Relaxed structures from a DFT study of the gas-phase protolysis ScCl3 + H2O2 → Sc(OOH)Cl2 + HCl

They can include metastable forms and fragments. Learned potentials proposed many of the starting structures.

A free molecule (2 Cl, 1 H, 2 O and 1 Sc atoms, singlet), relaxed in ωB97X-D3(BJ):
6
pbc="F F F"
Sc 0.309 0.476 0.445
Cl 2.436 0.977 1.143
Cl -1.546 0.681 1.784
O -0.074 0.28 -1.45
O -0.097 -1.074 -0.914
H -1.028 -1.34 -1.008

The reactants' complex (3 Cl, 2 H, 2 O and 1 Sc atoms, singlet), relaxed in ωB97X-D3(BJ):
8
pbc="F F F"
Sc -0.079 -0.895 -0.763
Cl 0.41 -1.741 1.344
Cl -2.103 -1.407 -1.663
Cl 1.686 -0.46 -2.149
O -0.039 1.132 0.051
H 0.777 1.657 -0.009
O -0.479 1.281 1.395
H -0.173 0.433 1.794
